Relaxed surfaces of FeVCs2Se4 (P4222)

Miller indices refer to the conventional cell with roughly a = 5.9 Å, c = 14.2 Å. A slab's termination, or an adsorbate's site, needn't be the most stable one. Unless it was free, the lattice is the bulk crystal's, which may come from another functional.

A (001) slab (4 Cs, 2 Fe, 8 Se and 2 V atoms), relaxed in r2SCAN+rVV10:
16
Lattice="5.896 0 0 0 5.896 0 0 0 30.4111" pbc="T T F"
Cs 1.753 4.47 8.614
Se 4.622 4.351 10.347
Se 1.318 1.497 10.398
V 5.865 2.898 11.69
Fe 5.87 5.879 11.697
Se 4.514 1.485 12.981
Se 1.312 4.344 12.979
Cs 1.487 1.487 15.204
Cs 4.344 4.343 15.204
Se 4.345 1.312 17.43
Se 1.485 4.513 17.428
V 2.898 5.865 18.719
Fe 5.879 5.87 18.712
Se 1.497 1.318 20.011
Se 4.351 4.622 20.062
Cs 4.47 1.752 21.795

A (001) slab (4 Cs, 2 Fe, 8 Se and 2 V atoms, net moment 1.9 μB), relaxed in r2SCAN+rVV10 with the first 6 atoms held:
16
Lattice="5.896 0 0 0 5.896 0 0 0 28.1925" pbc="T T F"
Fe 0 0 11.698
V 0 2.948 11.698
Se 4.554 1.516 12.987
Se 1.342 4.38 12.987
Cs 1.522 1.522 15.206
Cs 4.374 4.374 15.206
Cs 4.272 1.45 8.569
Cs 1.624 4.446 8.569
Se 1.329 1.489 10.31
Se 4.567 4.407 10.31
Se 4.377 1.352 17.386
Se 1.519 4.544 17.386
Fe 0 0 18.725
V 2.948 0 18.689
Se 1.572 1.316 19.945
Se 4.324 4.58 19.945

A (100) slab (8 Cs, 4 Fe, 16 Se and 4 V atoms), relaxed in r2SCAN+rVV10 with the first 10 atoms held:
32
Lattice="5.896 0 0 0 14.0311 0 0 0 28.178" pbc="T T F"
V 0 0 12.66
Se 4.554 1.289 14.092
Cs 1.522 3.508 14.086
Cs 4.374 10.523 14.086
Se 1.342 12.742 14.092
Se 4.38 5.726 14.266
Se 1.516 8.305 14.266
Fe 0 0 15.608
Fe 0 7.016 15.608
V 2.948 7.016 15.608
Cs 4.24 10.838 7.799
Cs 1.433 3.024 7.909
Se 1.493 8.135 7.904
Se 4.334 5.384 8.026
Se 1.252 13.03 8.007
V 2.91 6.836 9.239
Fe 5.858 6.835 9.223
Fe 0.367 13.736 9.957
Se 4.351 8.185 10.518
Se 1.473 5.614 10.643
Cs 1.459 10.234 11.077
Se 4.563 12.713 11.234
Se 1.326 1.391 11.278
Cs 4.38 3.702 11.319
Se 1.513 5.747 16.955
Se 4.387 8.292 16.958
Se 4.587 12.572 17.043
Se 1.354 1.357 17.071
Cs 1.568 10.425 17.587
Cs 4.381 3.752 17.785
V 5.708 0.137 18.3
Se 4.71 1.006 20.061

A (102) slab (12 Cs, 6 Fe, 24 Se and 6 V atoms, net moment 0.4 μB), relaxed in r2SCAN+rVV10 with the first 18 atoms held:
48
Lattice="5.896 0 0 0 18.3281 0 0 0 29.7878" pbc="T T F"
Se 4.38 5.494 12.57
Se 1.342 14.546 12.704
V 0 12.638 12.97
Se 1.342 10.73 13.237
Se 4.38 1.454 13.37
Cs 1.522 7.077 14.136
Cs 4.374 16.241 14.136
Se 4.554 12.704 14.896
Se 1.516 3.428 15.029
Fe 0 1.577 15.227
V 2.948 1.577 15.227
Fe 0 10.741 15.227
Se 1.516 18.055 15.425
Se 4.554 8.779 15.558
Cs 4.374 5.242 16.319
Cs 1.522 14.406 16.319
Se 4.38 1.701 17.084
Se 1.342 10.753 17.217
Se 1.219 18.249 8.096
Se 1.29 14.397 8.698
V 0.155 16.377 8.739
Cs 4.255 1.927 8.939
Se 4.348 5.55 8.851
Cs 1.673 11.059 9.5
Se 4.496 16.49 10.453
Se 1.506 7.388 10.59
Se 1.525 3.659 10.698
V 2.946 5.508 10.685
Fe 5.89 5.499 10.675
Fe 5.874 14.501 10.729
Se 4.594 12.5 11.035
Cs 1.49 0.105 11.736
Cs 4.382 9.042 11.911
V 5.866 8.88 17.491
Se 1.322 6.988 17.806
Se 4.359 15.987 18.002
Cs 4.366 12.476 18.481
Cs 1.534 3.282 18.694
Fe 5.451 6.841 19.386
Se 4.576 9.038 19.486
Se 1.509 17.824 19.813
Se 1.491 14.07 19.946
V 2.939 15.96 19.883
Fe 5.879 15.962 19.878
Se 4.546 4.882 20.067
Cs 4.476 1.205 20.798
Cs 1.653 10.426 20.857
Se 4.354 15.988 21.716

A (101) slab (8 Cs, 4 Fe, 16 Se and 4 V atoms, net moment 0.5 μB), relaxed in r2SCAN+rVV10 with the first 14 atoms held:
32
Lattice="5.896 0 0 0 15.2195 0 0 0 27.1683" pbc="T T F"
Se 4.38 4.852 11.663
Se 4.554 12.427 11.746
Fe 0 10.651 12.645
Cs 1.522 14.475 12.6
Cs 1.522 6.828 12.689
Se 4.554 8.876 13.543
Se 4.38 1.231 13.626
Se 1.342 11.253 14.542
Se 1.516 3.608 14.624
Cs 4.374 5.723 15.318
Fe 0 1.9 15.362
V 2.948 1.9 15.362
V 0 9.509 15.362
Cs 4.374 13.296 15.407
Se 4.352 3.704 8.153
Se 1.374 13.386 9.055
Se 1.509 5.947 9.241
Cs 4.376 0.37 9.387
Cs 4.408 7.97 9.366
Fe 0.011 4.192 9.906
V 2.94 4.211 9.909
V 0.287 11.813 10.214
Se 1.539 2.441 10.521
Se 1.375 9.874 10.798
Se 1.508 0.164 16.135
Se 1.364 7.81 16.221
Se 4.372 2.55 17.103
Se 4.609 10.286 17.215
Fe 5.5 8.172 17.767
Cs 1.683 11.934 18.098
Cs 1.526 4.573 18.375
Se 4.501 6.553 18.943
